Relaxed crystal structures

NaMnP (P4/nmm), relaxed in r2SCAN:
{"group": "P4/nmm", "origin": 2, "cell": {"a": 4.055, "c": 6.827}, "sites": [["Mn", "2a", 0.75, 0.25, 0], ["Na", "2c", 0.25, 0.25, 0.6407], ["P", "2c", 0.25, 0.25, 0.2039]]}

NaMn4P3 (P4/mmm), relaxed in r2SCAN:
{"group": "P4/mmm", "cell": {"a": 4.019, "c": 9.168}, "sites": [["Na", "1a", 0, 0, 0], ["P", "1b", 0, 0, 0.5], ["P", "2h", 0.5, 0.5, 0.1971], ["Mn", "4i", 0, 0.5, 0.3396]]}

Mn4ON2 (P42/nmc), relaxed in r2SCAN:
{"group": "P4_2/nmc", "origin": 1, "cell": {"a": 3.52, "c": 13.785}, "sites": [["O", "2a", 0, 0, 0], ["N", "4c", 0, 0, 0.3355], ["Mn", "4d", 0, 0.5, 0.0759], ["Mn", "4d", 0, 0.5, 0.2849]]}

Na3MnPO (P4/nmm), relaxed in r2SCAN:
{"group": "P4/nmm", "origin": 2, "cell": {"a": 4.09, "c": 12.035}, "sites": [["Mn", "2a", 0.75, 0.25, 0], ["P", "2c", 0.25, 0.25, 0.1114], ["Na", "4f", 0.75, 0.25, 0.2736], ["O", "2c", 0.25, 0.25, 0.6125], ["Na", "2b", 0.75, 0.25, 0.5]]}
